Relaxed structures: I-42m Ag2BaGeS4(001) on Fm-3m NaF(100)

2 cells of Ag2BaGeS4(001) on 9 of NaF(100), with [1-10] along [011]; the film is strained by +0.1% and +0.1% in the plane and +0.0% along its normal. The learned potential PET-MAD placed the film on the substrate, for up to three pairs of terminations. DFT then relaxed up to 6 Å on each side of the interface, with the rest of the substrate held and the rest of the film rigid, and the same atoms of each slab alone.

The interface (24 Ag, 12 Ba, 72 F, 12 Ge, 72 Na and 48 S atoms), relaxed in r2SCAN+rVV10:
240
Lattice="9.6432 0 0 0 9.6432 0 0 0 56" pbc="T T F"
F 0.002 3.213 7.324
F 3.216 3.213 7.324
F 6.431 3.213 7.324
F 0.002 6.427 7.324
F 3.216 6.427 7.324
F 6.431 6.427 7.324
F 0.002 9.641 7.324
F 3.216 9.641 7.324
F 6.431 9.641 7.324
Na 1.608 1.605 7.36
Na 4.822 1.605 7.36
Na 8.037 1.605 7.36
Na 1.608 4.819 7.36
Na 4.822 4.819 7.36
Na 8.037 4.819 7.36
Na 1.608 8.033 7.36
Na 4.822 8.033 7.36
Na 8.037 8.033 7.36
Na 0.006 0.003 9.634
Na 3.22 0.003 9.634
Na 6.435 0.003 9.634
F 1.615 1.611 9.64
F 4.829 1.611 9.64
F 8.044 1.611 9.64
Na 0.006 3.217 9.634
Na 3.22 3.217 9.634
Na 6.435 3.217 9.634
F 1.615 4.825 9.64
F 4.829 4.825 9.64
F 8.044 4.825 9.64
Na 0.006 6.432 9.634
Na 3.22 6.432 9.634
Na 6.435 6.432 9.634
F 1.615 8.04 9.64
F 4.829 8.04 9.64
F 8.044 8.04 9.64
F 0 0 11.928
F 3.214 0 11.928
F 6.429 0 11.928
Na 1.607 1.607 11.928
Na 4.822 1.607 11.928
Na 8.036 1.607 11.928
F 0 3.214 11.928
F 3.214 3.214 11.928
F 6.429 3.214 11.928
Na 1.607 4.822 11.928
Na 4.822 4.822 11.928
Na 8.036 4.822 11.928
F 0 6.429 11.928
F 3.214 6.429 11.928
F 6.429 6.429 11.928
Na 1.607 8.036 11.928
Na 4.822 8.036 11.928
Na 8.036 8.036 11.928
Na 0 0 14.201
Na 3.214 0 14.201
Na 6.429 0 14.201
F 1.607 1.607 14.201
F 4.822 1.607 14.201
F 8.036 1.607 14.201
Na 0 3.214 14.201
Na 3.214 3.214 14.201
Na 6.429 3.214 14.201
F 1.607 4.822 14.201
F 4.822 4.822 14.201
F 8.036 4.822 14.201
Na 0 6.429 14.201
Na 3.214 6.429 14.201
Na 6.429 6.429 14.201
F 1.607 8.036 14.201
F 4.822 8.036 14.201
F 8.036 8.036 14.201
F 0 0 16.474
F 3.214 0 16.474
F 6.429 0 16.474
Na 1.607 1.607 16.474
Na 4.822 1.607 16.474
Na 8.036 1.607 16.474
F 0 3.214 16.474
F 3.214 3.214 16.474
F 6.429 3.214 16.474
Na 1.607 4.822 16.474
Na 4.822 4.822 16.474
Na 8.036 4.822 16.474
F 0 6.429 16.474
F 3.214 6.429 16.474
F 6.429 6.429 16.474
Na 1.607 8.036 16.474
Na 4.822 8.036 16.474
Na 8.036 8.036 16.474
Na 3.219 0.003 18.749
F 1.602 8.041 18.747
F 8.036 8.038 18.748
Na 6.429 0.009 18.762
Na 9.64 0.009 18.765
F 1.605 1.615 18.755
F 4.824 1.619 18.76
F 8.037 1.613 18.777
Na 3.215 3.22 18.771
Na 6.435 3.217 18.779
Na 9.637 3.22 18.775
F 1.606 4.819 18.762
F 4.826 4.819 18.763
F 8.033 4.824 18.777
Na -0.001 6.425 18.76
Na 3.215 6.431 18.751
Na 6.429 6.427 18.772
F 4.829 8.037 18.755
F 3.224 0.004 20.999
F 6.431 0.015 21.038
Na 1.608 1.612 21.033
F -0.001 6.424 21.035
F 3.214 6.433 21.003
Na 1.602 8.049 21.02
Na 4.828 8.037 21.048
Na 8.037 8.041 21.01
F 9.637 0.015 21.055
Na 4.82 1.62 21.053
Na 8.04 1.61 21.105
F 3.211 3.225 21.076
F 6.444 3.216 21.09
F 9.632 3.227 21.076
Na 1.608 4.826 21.058
Na 4.825 4.823 21.055
Na 8.029 4.833 21.105
F 6.429 6.429 21.074
Na 3.204 0.026 23.243
Na 3.224 6.432 23.236
F 8.04 8.053 23.216
F 1.606 1.586 23.265
F 4.833 1.554 23.326
Na 0.043 3.208 23.342
F 4.802 4.861 23.308
Na 9.617 6.504 23.303
F 1.674 8.039 23.27
Na 6.451 9.601 23.301
Na 3.216 3.211 23.438
Na 6.379 3.232 23.386
F 1.584 4.9 23.375
Na 6.429 6.46 23.431
F 4.764 8.053 23.356
Na 0.017 9.617 23.405
F 8.034 1.633 23.537
F 8.059 4.808 23.496
Ag 1.052 5.495 26.072
S 0.454 7.822 26.077
S 6.336 8.061 26.134
Ag 5.815 0.757 26.215
S 5.342 3.103 26.229
S 1.575 3.155 26.165
Ge 8.235 7.937 27.282
Ge 3.437 3.138 27.356
Ba 8.271 3.132 27.47
Ba 3.402 7.958 27.496
S 8.311 0.121 28.578
S 3.412 1.308 28.639
S 3.434 4.966 28.639
S 8.187 6.131 28.601
Ag 0.98 5.556 29.231
Ag 5.878 0.708 29.283
Ag 1.022 0.732 29.435
Ag 5.822 5.532 29.438
S 6.422 3.114 30.144
S 5.253 7.965 30.145
S 0.435 3.148 30.15
S 1.591 7.945 30.153
Ba 3.426 3.134 31.397
Ge 8.247 3.134 31.396
Ge 3.425 7.955 31.396
Ba 8.248 7.956 31.397
S 3.427 0.144 32.647
S 8.247 1.302 32.647
S 8.249 4.966 32.647
S 3.425 6.124 32.647
Ag 1.015 0.722 33.398
Ag 5.837 0.722 33.396
Ag 1.016 5.544 33.396
Ag 5.836 5.544 33.398
S 1.594 3.135 34.147
S 5.258 3.13 34.148
S 0.437 7.951 34.148
S 6.415 7.956 34.147
Ge 3.425 3.134 35.396
Ba 8.248 3.134 35.397
Ba 3.426 7.956 35.397
Ge 8.247 7.955 35.396
S 8.249 0.144 36.647
S 3.425 1.302 36.647
S 3.427 4.966 36.647
S 8.247 6.124 36.647
Ag 1.016 0.722 37.396
Ag 5.836 0.722 37.398
Ag 1.015 5.544 37.398
Ag 5.837 5.544 37.396
S 0.437 3.13 38.148
S 6.415 3.135 38.147
S 1.594 7.956 38.147
S 5.258 7.951 38.148
Ba 3.426 3.134 39.397
Ge 8.247 3.134 39.396
Ge 3.425 7.955 39.396
Ba 8.248 7.956 39.397
S 3.427 0.144 40.646
S 8.247 1.302 40.647
S 8.249 4.966 40.646
S 3.425 6.124 40.647
Ag 1.015 0.722 41.398
Ag 5.837 0.722 41.396
Ag 1.016 5.544 41.396
Ag 5.836 5.544 41.398
S 1.594 3.135 42.146
S 5.258 3.13 42.147
S 0.437 7.951 42.147
S 6.415 7.956 42.146
Ge 3.425 3.134 43.396
Ba 8.248 3.134 43.397
Ba 3.426 7.956 43.397
Ge 8.247 7.955 43.396
S 8.263 0.15 44.628
S 3.411 1.294 44.626
S 3.441 4.971 44.628
S 8.232 6.116 44.626
Ag 5.834 0.718 45.398
Ag 1.012 5.539 45.398
Ag 1.015 0.723 45.505
Ag 5.837 5.545 45.505
S 6.435 3.084 46.199
S 0.415 3.176 46.202
S 1.613 7.906 46.199
S 5.237 7.997 46.202
Ba 3.424 3.13 47.269
Ba 8.246 7.951 47.269
Ge 8.245 3.13 47.524
Ge 3.423 7.951 47.524
Ag 1.011 0.723 48.604
Ag 5.832 5.545 48.604
S 3.326 0.195 48.693
S 8.338 1.245 48.694
S 8.148 5.017 48.693
S 3.517 6.066 48.694

The strained slab of I-42m Ag2BaGeS4(001) alone (24 Ag, 12 Ba, 12 Ge and 48 S atoms), relaxed in r2SCAN+rVV10:
96
Lattice="9.6432 0 0 0 9.6432 0 0 0 35.84" pbc="T T F"
S 5.309 3.045 6.624
S 1.536 3.235 6.625
S 0.487 7.867 6.624
S 6.358 8.056 6.625
Ag 5.831 0.729 6.718
Ag 1.009 5.55 6.718
Ge 3.422 3.138 7.792
Ge 8.244 7.959 7.792
Ba 8.243 3.138 8.047
Ba 3.421 7.959 8.047
S 8.293 0.13 9.114
S 3.377 1.324 9.116
S 3.472 4.952 9.114
S 8.199 6.146 9.116
Ag 5.835 0.728 9.812
Ag 1.013 5.549 9.812
Ag 1.01 0.728 9.918
Ag 5.832 5.55 9.918
S 6.406 3.123 10.688
S 0.44 3.152 10.686
S 1.585 7.944 10.688
S 5.261 7.974 10.686
Ba 3.425 3.137 11.919
Ge 8.246 3.137 11.918
Ge 3.424 7.959 11.918
Ba 8.246 7.959 11.919
S 3.426 0.148 13.169
S 8.246 1.306 13.169
S 8.247 4.969 13.169
S 3.424 6.127 13.169
Ag 1.014 0.726 13.92
Ag 5.836 0.726 13.918
Ag 1.014 5.547 13.918
Ag 5.835 5.547 13.92
S 1.593 3.138 14.669
S 5.257 3.133 14.67
S 0.435 7.955 14.67
S 6.414 7.96 14.669
Ge 3.424 3.137 15.918
Ba 8.246 3.137 15.919
Ba 3.425 7.959 15.919
Ge 8.246 7.959 15.918
S 8.247 0.148 17.169
S 3.424 1.306 17.169
S 3.426 4.969 17.169
S 8.246 6.127 17.169
Ag 1.014 0.726 17.918
Ag 5.835 0.726 17.92
Ag 1.014 5.547 17.92
Ag 5.836 5.547 17.918
S 0.435 3.133 18.67
S 6.414 3.138 18.669
S 1.593 7.96 18.669
S 5.257 7.955 18.67
Ba 3.425 3.137 19.919
Ge 8.246 3.137 19.918
Ge 3.424 7.959 19.918
Ba 8.246 7.959 19.919
S 3.426 0.148 21.169
S 8.246 1.306 21.169
S 8.247 4.969 21.169
S 3.424 6.127 21.169
Ag 1.014 0.726 21.92
Ag 5.836 0.726 21.918
Ag 1.014 5.547 21.918
Ag 5.835 5.547 21.92
S 1.593 3.138 22.669
S 5.257 3.133 22.67
S 0.435 7.955 22.67
S 6.414 7.96 22.669
Ge 3.424 3.137 23.918
Ba 8.246 3.137 23.919
Ba 3.425 7.959 23.919
Ge 8.246 7.959 23.918
S 3.41 1.298 25.148
S 8.231 6.119 25.148
S 8.261 0.153 25.15
S 3.44 4.975 25.15
Ag 5.833 0.721 25.921
Ag 1.011 5.543 25.921
Ag 1.014 0.726 26.027
Ag 5.835 5.548 26.027
S 6.433 3.088 26.721
S 0.414 3.179 26.724
S 1.612 7.91 26.721
S 5.235 8.001 26.724
Ba 3.423 3.133 27.791
Ba 8.245 7.955 27.791
Ge 8.243 3.133 28.046
Ge 3.422 7.955 28.046
Ag 1.009 0.727 29.126
Ag 5.831 5.548 29.126
S 3.325 0.199 29.215
S 8.337 1.248 29.216
S 8.146 5.02 29.215
S 3.516 6.07 29.216
